Relaxed point defects in HfSi2 (Cmcm)

Each is one defect in a periodic cell, named by the atoms that it adds and removes. Nearby atoms may have rearranged, and its site needn't be the most stable one. Unless it was free, the lattice is the bulk crystal's, which may come from another functional.

One interstitial He atom (HeHf18Si36), relaxed in r2SCAN with the lattice free:
55
Lattice="5.4946 -7.3342 0 5.4946 7.3342 0 0 0 10.9474" pbc="T T T"
Hf 5.514 -5.764 0.906
Si 3.685 -3.656 0.906
Si 7.258 -3.7 0.906
Si 1.854 -0.762 0.906
Si 5.515 -0.762 0.906
Si 9.179 -0.578 0.906
Hf 3.685 1.563 0.906
Hf 7.349 1.57 0.906
Si 5.606 3.634 0.906
He 3.685 4.644 0.906
Si 5.512 -3.655 2.742
Hf 3.685 -1.548 2.73
Hf 7.343 -1.541 2.74
Si 1.852 0.784 2.733
Si 5.517 0.784 2.733
Si 7.352 3.68 2.742
Hf 5.52 5.793 2.74
Si 9.179 0.847 2.766
Si 3.685 3.63 2.827
Hf 5.519 -5.769 4.566
Si 3.685 -3.659 4.564
Si 7.343 -3.669 4.565
Si 1.848 -0.779 4.552
Si 5.521 -0.779 4.552
Si 9.179 -0.762 4.553
Hf 3.685 1.542 4.57
Hf 7.345 1.565 4.566
Si 5.52 3.666 4.565
Si 5.512 -3.655 6.38
Hf 7.35 -1.551 6.38
Hf 3.685 -1.546 6.38
Si 1.848 0.764 6.38
Si 5.521 0.764 6.38
Si 9.179 0.782 6.38
Si 3.685 3.673 6.38
Si 7.352 3.679 6.38
Hf 5.514 5.783 6.38
Hf 5.519 -5.769 8.193
Si 3.685 -3.659 8.195
Si 7.343 -3.669 8.195
Si 1.848 -0.779 8.208
Si 5.521 -0.779 8.208
Si 9.179 -0.762 8.206
Hf 3.685 1.542 8.19
Hf 7.345 1.565 8.193
Si 5.52 3.666 8.195
Si 3.685 3.63 9.932
Si 5.512 -3.655 10.017
Hf 3.685 -1.548 10.029
Hf 7.343 -1.541 10.019
Si 1.852 0.784 10.026
Si 5.517 0.784 10.026
Si 9.179 0.847 9.993
Si 7.352 3.68 10.017
Hf 5.52 5.793 10.019
